Relaxed surfaces of CaAl2O4 (P21)

Miller indices refer to the conventional cell with roughly a = 8.2 Å, b = 8.7 Å, c = 5.1 Å, beta = 94.0°. A slab's termination, or an adsorbate's site, needn't be the most stable one. Unless it was free, the lattice is the bulk crystal's, which may come from another functional.

A (10-1) slab (16 Al, 8 Ca and 32 O atoms), relaxed in r2SCAN with the first 24 atoms held:
56
Lattice="8.6291 0 0 0 9.2562 0 0 0 25.0466" pbc="T T F"
O 6.254 3.123 10.657
O 7.772 7.864 10.882
O 8.512 5.266 11.002
O 5.73 5.803 11.283
O 2.625 5.884 11.532
Ca 8.596 3.011 11.598
O 5.751 0.464 11.73
Ca 4.228 7.556 11.755
O 2.751 0.481 11.895
Al 5.774 4.181 11.98
Al 7.272 8.929 12.173
O 8.549 0.839 12.448
O 4.235 3.624 12.599
Al 2.958 4.79 12.873
Al 1.459 0.282 13.066
O 7.066 3.982 13.152
O 1.436 3.999 13.317
Ca 8.543 6.163 13.292
Ca 4.282 1.452 13.448
O 6.94 7.835 13.515
O 1.416 7.916 13.763
O 4.197 8.453 14.045
O 3.457 5.855 14.165
O 1.94 1.34 14.389
O 4.113 7.736 7.404
Al 2.777 7.805 8.506
Al 5.375 8.132 8.554
O 6.601 6.859 8.794
Ca 8.367 8.474 8.826
O 1.816 0.03 8.928
O 6.356 0.365 8.91
O 1.646 6.548 8.931
O 4.095 1.806 9.731
Ca 3.899 3.928 9.695
O 3.999 8.326 9.796
Al 2.963 0.583 10.138
O 1.82 3.703 10.062
Al 5.733 1.428 10.211
Al 1.461 5.398 10.26
Al 7.151 6.3 10.386
Al 2.836 7.419 14.661
Al 1.419 3.035 14.836
Al 5.776 8.321 14.786
Al 7.277 3.88 14.908
O 6.135 0.76 14.985
O 8.409 2.657 15.315
O 8.314 5.393 15.251
Ca 8.213 0.535 15.351
O 2.041 4.098 16.137
O 6.131 4.433 16.119
O 5.96 7.171 16.115
Ca 4.052 5.245 16.22
O 2.287 6.86 16.253
Al 1.06 5.588 16.493
Al 7.092 5.914 16.541
O 8.428 5.984 17.642

A (10-1) slab with F added as an adsorbate (16 Al, 8 Ca, 1 F and 32 O atoms, net moment 1 μB), relaxed in r2SCAN with the first 38 atoms held:
57
Lattice="8.6291 0 0 0 9.2562 0 0 0 25.0466" pbc="T T F"
O 4.113 7.736 6.154
Al 2.777 7.805 7.256
Al 5.375 8.132 7.304
O 6.601 6.859 7.544
Ca 8.367 8.474 7.576
O 1.816 0.03 7.678
O 6.356 0.365 7.66
O 1.646 6.548 7.681
Ca 3.899 3.928 8.445
O 4.095 1.806 8.481
O 3.999 8.326 8.546
O 1.82 3.703 8.812
Al 2.963 0.583 8.888
Al 5.733 1.428 8.961
Al 1.461 5.398 9.01
Al 7.151 6.3 9.136
O 6.254 3.123 9.407
O 7.772 7.864 9.632
O 8.512 5.266 9.752
O 5.73 5.803 10.033
Ca 8.596 3.011 10.348
O 2.625 5.884 10.282
O 5.751 0.464 10.48
Ca 4.228 7.556 10.505
O 2.751 0.481 10.645
Al 5.774 4.181 10.73
Al 7.272 8.929 10.923
O 8.549 0.839 11.198
O 4.235 3.624 11.349
Al 2.958 4.79 11.623
Al 1.459 0.282 11.816
O 7.066 3.982 11.902
Ca 8.543 6.163 12.042
O 1.436 3.999 12.067
Ca 4.282 1.452 12.198
O 6.94 7.835 12.265
O 1.416 7.916 12.513
O 4.197 8.453 12.795
O 3.571 5.897 12.819
O 1.874 1.279 13.202
Al 2.841 7.388 13.396
Al 5.738 8.087 13.543
Al 1.628 3.07 13.663
Al 7.378 3.864 13.664
O 6.438 0.464 13.779
F 3.563 2.99 13.773
O 8.257 5.458 14.015
O 8.516 2.637 14.065
Ca 0.03 0.521 14.342
Ca 4.012 4.958 14.838
O 6.193 4.303 14.904
O 5.785 6.998 14.87
O 2.235 6.931 14.967
O 1.858 4.216 15.06
Al 0.988 5.712 15.298
Al 7.014 5.843 15.322
O 8.326 6.153 16.402

A (10-1) slab with F added as an adsorbate (16 Al, 8 Ca, 1 F and 32 O atoms, net moment 1 μB), relaxed in r2SCAN with the first 38 atoms held:
57
Lattice="8.6291 0 0 0 9.2562 0 0 0 25.0466" pbc="T T F"
O 4.113 7.736 6.154
Al 2.777 7.805 7.256
Al 5.375 8.132 7.304
O 6.601 6.859 7.544
Ca 8.367 8.474 7.576
O 1.816 0.03 7.678
O 6.356 0.365 7.66
O 1.646 6.548 7.681
Ca 3.899 3.928 8.445
O 4.095 1.806 8.481
O 3.999 8.326 8.546
O 1.82 3.703 8.812
Al 2.963 0.583 8.888
Al 5.733 1.428 8.961
Al 1.461 5.398 9.01
Al 7.151 6.3 9.136
O 6.254 3.123 9.407
O 7.772 7.864 9.632
O 8.512 5.266 9.752
O 5.73 5.803 10.033
Ca 8.596 3.011 10.348
O 2.625 5.884 10.282
O 5.751 0.464 10.48
Ca 4.228 7.556 10.505
O 2.751 0.481 10.645
Al 5.774 4.181 10.73
Al 7.272 8.929 10.923
O 8.549 0.839 11.198
O 4.235 3.624 11.349
Al 2.958 4.79 11.623
Al 1.459 0.282 11.816
O 7.066 3.982 11.902
Ca 8.543 6.163 12.042
O 1.436 3.999 12.067
Ca 4.282 1.452 12.198
O 6.94 7.835 12.265
O 1.416 7.916 12.513
O 4.197 8.453 12.795
O 3.553 5.844 12.873
O 1.961 1.397 13.138
Al 2.863 7.381 13.377
Al 5.801 8.413 13.492
O 6.103 0.879 13.589
Al 1.39 3.014 13.574
Al 7.261 3.894 13.649
O 8.366 5.375 14.048
Ca 8.123 0.517 14.148
O 8.381 2.662 14.087
O 6.056 4.551 14.679
O 2.047 4.026 14.893
O 6.354 7.544 14.885
O 2.289 6.81 14.974
Ca 3.997 5.126 15.087
Al 1.124 5.518 15.139
Al 6.71 5.992 15.555
O 8.361 5.749 16.231
F 5.466 5.857 16.768

A (10-1) slab with F added as an adsorbate (16 Al, 8 Ca, 1 F and 32 O atoms, net moment 1 μB), relaxed in r2SCAN with the first 38 atoms held:
57
Lattice="8.6291 0 0 0 9.2562 0 0 0 25.0466" pbc="T T F"
O 4.113 7.736 6.154
Al 2.777 7.805 7.256
Al 5.375 8.132 7.304
O 6.601 6.859 7.544
Ca 8.367 8.474 7.576
O 1.816 0.03 7.678
O 6.356 0.365 7.66
O 1.646 6.548 7.681
Ca 3.899 3.928 8.445
O 4.095 1.806 8.481
O 3.999 8.326 8.546
O 1.82 3.703 8.812
Al 2.963 0.583 8.888
Al 5.733 1.428 8.961
Al 1.461 5.398 9.01
Al 7.151 6.3 9.136
O 6.254 3.123 9.407
O 7.772 7.864 9.632
O 8.512 5.266 9.752
O 5.73 5.803 10.033
Ca 8.596 3.011 10.348
O 2.625 5.884 10.282
O 5.751 0.464 10.48
Ca 4.228 7.556 10.505
O 2.751 0.481 10.645
Al 5.774 4.181 10.73
Al 7.272 8.929 10.923
O 8.549 0.839 11.198
O 4.235 3.624 11.349
Al 2.958 4.79 11.623
Al 1.459 0.282 11.816
O 7.066 3.982 11.902
Ca 8.543 6.163 12.042
O 1.436 3.999 12.067
Ca 4.282 1.452 12.198
O 6.94 7.835 12.265
O 1.416 7.916 12.513
O 4.197 8.453 12.795
O 3.475 5.856 12.9
O 1.891 1.262 13.178
Al 2.859 7.45 13.382
Al 1.542 2.941 13.464
Al 5.778 8.367 13.514
O 6.211 0.781 13.731
Al 7.387 3.965 13.715
O 3.15 3.449 14.06
O 8.438 5.51 14.127
Ca 8.271 0.613 14.234
O 8.579 2.787 14.173
O 5.745 7.189 14.802
O 6.229 4.547 14.909
O 2.356 7.099 15.005
Ca 4.057 5.307 15.063
Al 7.033 6.123 15.222
Al 0.983 6.15 15.489
F 1.862 4.831 16.145
O 8.226 6.791 16.286

A (10-1) slab (16 Al, 8 Ca and 32 O atoms), relaxed in r2SCAN with the first 38 atoms held:
56
Lattice="8.6291 0 0 0 9.2562 0 0 0 25.0466" pbc="T T F"
O 4.113 7.736 6.154
Al 2.777 7.805 7.256
Al 5.375 8.132 7.304
O 6.601 6.859 7.544
Ca 8.367 8.474 7.576
O 1.816 0.03 7.678
O 6.356 0.365 7.66
O 1.646 6.548 7.681
Ca 3.899 3.928 8.445
O 4.095 1.806 8.481
O 3.999 8.326 8.546
O 1.82 3.703 8.812
Al 2.963 0.583 8.888
Al 5.733 1.428 8.961
Al 1.461 5.398 9.01
Al 7.151 6.3 9.136
O 6.254 3.123 9.407
O 7.772 7.864 9.632
O 8.512 5.266 9.752
O 5.73 5.803 10.033
Ca 8.596 3.011 10.348
O 2.625 5.884 10.282
O 5.751 0.464 10.48
Ca 4.228 7.556 10.505
O 2.751 0.481 10.645
Al 5.774 4.181 10.73
Al 7.272 8.929 10.923
O 8.549 0.839 11.198
O 4.235 3.624 11.349
Al 2.958 4.79 11.623
Al 1.459 0.282 11.816
O 7.066 3.982 11.902
Ca 8.543 6.163 12.042
O 1.436 3.999 12.067
Ca 4.282 1.452 12.198
O 6.94 7.835 12.265
O 1.416 7.916 12.513
O 4.197 8.453 12.795
O 3.592 5.881 12.814
O 1.965 1.414 13.133
Al 2.863 7.397 13.367
Al 5.779 8.325 13.535
Al 1.422 3.059 13.593
O 6.136 0.766 13.73
Al 7.284 3.888 13.659
O 8.33 5.397 13.999
Ca 8.21 0.554 14.107
O 8.415 2.672 14.083
O 2.067 4.116 14.878
O 6.155 4.444 14.882
Ca 4.085 5.249 14.921
O 5.979 7.182 14.867
O 2.328 6.835 14.951
Al 1.083 5.596 15.234
Al 7.114 5.929 15.293
O 8.46 6.015 16.383
